Relaxed structures from a DFT study of a neutral Sb atom on Si's site in clean Si(001)-2×1, strained by +1.5% in its plane

They can include metastable forms and reference structures, such as a clean host or a free molecule. Learned potentials proposed many of the starting structures, and made any amorphous part.

A slab (H32SbSi223, net moment 1 μB), relaxed in r2SCAN+rVV10 with the first 64 atoms held:
256
Lattice="15.6054 0 0 0 15.6054 0 0 0 30" pbc="T T F"
H 1.144 1.951 6
H 2.758 1.951 6
H 5.045 1.951 6
H 6.659 1.951 6
H 8.946 1.951 6
H 10.56 1.951 6
H 12.848 1.951 6
H 14.462 1.951 6
H 1.144 5.852 6
H 2.758 5.852 6
H 5.045 5.852 6
H 6.659 5.852 6
H 8.946 5.852 6
H 10.56 5.852 6
H 12.848 5.852 6
H 14.462 5.852 6
H 1.144 9.753 6
H 2.758 9.753 6
H 5.045 9.753 6
H 6.659 9.753 6
H 8.946 9.753 6
H 10.56 9.753 6
H 12.848 9.753 6
H 14.462 9.753 6
H 1.144 13.655 6
H 2.758 13.655 6
H 5.045 13.655 6
H 6.659 13.655 6
H 8.946 13.655 6
H 10.56 13.655 6
H 12.848 13.655 6
H 14.462 13.655 6
Si 0 1.951 6.955
Si 3.901 1.951 6.955
Si 7.803 1.951 6.955
Si 11.704 1.951 6.955
Si 0 5.852 6.955
Si 3.901 5.852 6.955
Si 7.803 5.852 6.955
Si 11.704 5.852 6.955
Si 0 9.753 6.955
Si 3.901 9.753 6.955
Si 7.803 9.753 6.955
Si 11.704 9.753 6.955
Si 0 13.655 6.955
Si 3.901 13.655 6.955
Si 7.803 13.655 6.955
Si 11.704 13.655 6.955
Si 0 0 8.3
Si 3.901 0 8.3
Si 7.803 0 8.3
Si 11.704 0 8.3
Si 0 3.901 8.3
Si 3.901 3.901 8.3
Si 7.803 3.901 8.3
Si 11.704 3.901 8.3
Si 0 7.803 8.3
Si 3.901 7.803 8.3
Si 7.803 7.803 8.3
Si 11.704 7.803 8.3
Si 0 11.704 8.3
Si 3.901 11.704 8.3
Si 7.803 11.704 8.3
Si 11.704 11.704 8.3
Si 1.95 0 9.641
Si 5.851 0 9.647
Si 9.754 0 9.64
Si 13.655 0 9.649
Si 1.951 3.899 9.642
Si 5.847 3.885 9.639
Si 9.759 3.885 9.632
Si 1.95 7.803 9.643
Si 5.854 7.803 9.645
Si 9.751 7.803 9.637
Si 1.951 11.706 9.642
Si 5.847 11.721 9.639
Si 9.759 11.721 9.632
Si 13.655 3.899 9.65
Si 13.654 7.803 9.651
Si 13.655 11.706 9.65
Si 1.949 1.949 10.985
Si 5.848 1.945 11.003
Si 9.757 1.945 10.989
Si 13.657 1.949 10.999
Si 5.82 5.838 10.973
Si 9.785 5.838 10.96
Si 1.946 5.851 10.983
Si 13.659 5.851 10.997
Si 1.946 9.755 10.983
Si 5.82 9.768 10.973
Si 9.785 9.767 10.96
Si 13.659 9.754 10.997
Si 1.949 13.656 10.985
Si 5.848 13.66 11.003
Si 9.757 13.66 10.989
Si 13.657 13.656 10.999
Si 7.81 5.692 12.234
Si 7.81 9.913 12.234
Si 0.009 1.949 12.34
Si 3.889 1.946 12.339
Si 7.811 1.93 12.336
Si 11.7 1.946 12.339
Si 0.008 5.849 12.343
Si 3.883 5.842 12.344
Si 11.705 5.842 12.345
Si 0.008 9.756 12.343
Si 3.883 9.764 12.344
Si 11.705 9.763 12.345
Si 0.008 13.656 12.34
Si 3.889 13.66 12.339
Si 7.811 13.675 12.336
Si 11.7 13.66 12.339
Si 0.016 0 13.686
Si 3.89 0 13.691
Si 7.819 0 13.697
Si 11.699 0 13.691
Si 0.009 3.898 13.687
Si 3.877 3.893 13.688
Si 7.812 3.854 13.707
Si 11.697 3.893 13.689
Si 0.016 7.802 13.683
Si 3.844 7.803 13.676
Sb 7.821 7.802 13.699
Si 11.743 7.803 13.679
Si 0.009 11.707 13.687
Si 3.877 11.713 13.688
Si 11.697 11.713 13.689
Si 7.812 11.751 13.707
Si 5.853 0 15.009
Si 13.662 0 15.008
Si 5.835 3.893 15.009
Si 13.655 3.898 15.011
Si 13.682 7.803 15.02
Si 5.835 11.713 15.009
Si 13.655 11.707 15.011
Si 1.952 0 15.062
Si 9.761 0 15.063
Si 1.942 3.898 15.065
Si 9.762 3.893 15.064
Si 1.933 7.803 15.073
Si 5.691 7.803 15.13
Si 1.942 11.708 15.065
Si 9.762 11.712 15.064
Si 9.926 7.802 15.187
Si 5.85 1.946 16.35
Si 13.657 1.948 16.345
Si 13.66 5.846 16.347
Si 13.66 9.759 16.347
Si 13.657 13.657 16.345
Si 1.949 1.948 16.422
Si 9.757 1.946 16.428
Si 1.947 5.847 16.424
Si 5.837 5.817 16.382
Si 1.946 9.759 16.424
Si 5.836 9.789 16.381
Si 1.949 13.657 16.422
Si 5.85 13.659 16.35
Si 9.757 13.659 16.427
Si 9.772 5.817 16.461
Si 9.772 9.789 16.461
Si 3.938 1.948 17.731
Si 11.75 1.947 17.732
Si 7.762 1.951 17.729
Si 15.565 1.951 17.73
Si 15.565 5.848 17.735
Si 7.763 5.852 17.743
Si 7.763 9.753 17.743
Si 15.565 9.758 17.735
Si 3.938 13.657 17.731
Si 7.763 13.655 17.729
Si 11.75 13.657 17.732
Si 15.565 13.655 17.73
Si 3.923 5.842 17.752
Si 11.767 5.841 17.753
Si 3.923 9.763 17.752
Si 11.767 9.764 17.753
Si 3.933 0 19.079
Si 7.725 0 19.073
Si 11.738 0 19.079
Si 15.526 0 19.073
Si 3.974 3.89 19.086
Si 7.771 3.896 19.082
Si 11.791 3.889 19.087
Si 15.573 3.897 19.08
Si 3.931 7.803 19.084
Si 7.725 7.803 19.083
Si 11.741 7.803 19.085
Si 15.526 7.803 19.073
Si 3.974 11.715 19.086
Si 7.772 11.71 19.082
Si 11.792 11.716 19.088
Si 15.573 11.708 19.08
Si 1.918 0 20.299
Si 9.724 0 20.298
Si 1.976 3.896 20.307
Si 9.786 3.899 20.302
Si 1.916 7.803 20.302
Si 9.727 7.803 20.303
Si 1.976 11.709 20.307
Si 9.786 11.705 20.302
Si 5.825 0 20.537
Si 13.63 0 20.54
Si 5.879 3.9 20.541
Si 13.689 3.896 20.548
Si 5.823 7.803 20.543
Si 13.632 7.803 20.543
Si 5.879 11.706 20.541
Si 13.689 11.709 20.548
Si 1.947 1.946 21.615
Si 9.753 1.948 21.611
Si 1.949 5.851 21.611
Si 9.754 5.851 21.61
Si 1.949 9.754 21.611
Si 9.755 9.755 21.611
Si 1.947 13.659 21.615
Si 9.753 13.657 21.61
Si 5.854 1.949 21.929
Si 13.658 1.946 21.935
Si 5.853 5.851 21.93
Si 13.657 5.851 21.932
Si 5.853 9.755 21.93
Si 13.657 9.754 21.932
Si 5.854 13.657 21.929
Si 13.658 13.659 21.936
Si 0.123 1.846 23.147
Si 7.925 1.85 23.139
Si 3.781 2.049 23.138
Si 11.583 2.048 23.138
Si 3.78 5.753 23.137
Si 11.583 5.754 23.138
Si 0.123 5.951 23.142
Si 7.926 5.95 23.137
Si 0.123 9.654 23.142
Si 7.925 9.654 23.137
Si 3.78 9.854 23.137
Si 11.584 9.853 23.138
Si 3.781 13.557 23.138
Si 11.582 13.558 23.138
Si 0.123 13.758 23.147
Si 7.925 13.755 23.138
Si 2.909 0.001 23.863
Si 10.707 0.001 23.858
Si 0.995 3.899 23.861
Si 8.797 3.9 23.855
Si 2.908 7.804 23.858
Si 10.709 7.804 23.855
Si 0.996 11.705 23.86
Si 8.797 11.704 23.855
Si 8.482 -0.001 24.547
Si 3.221 3.901 24.542
Si 11.022 3.902 24.541
Si 0.683 7.802 24.547
Si 8.484 7.802 24.543
Si 3.221 11.705 24.542
Si 11.022 11.705 24.541
Si 0.685 -0.001 24.558
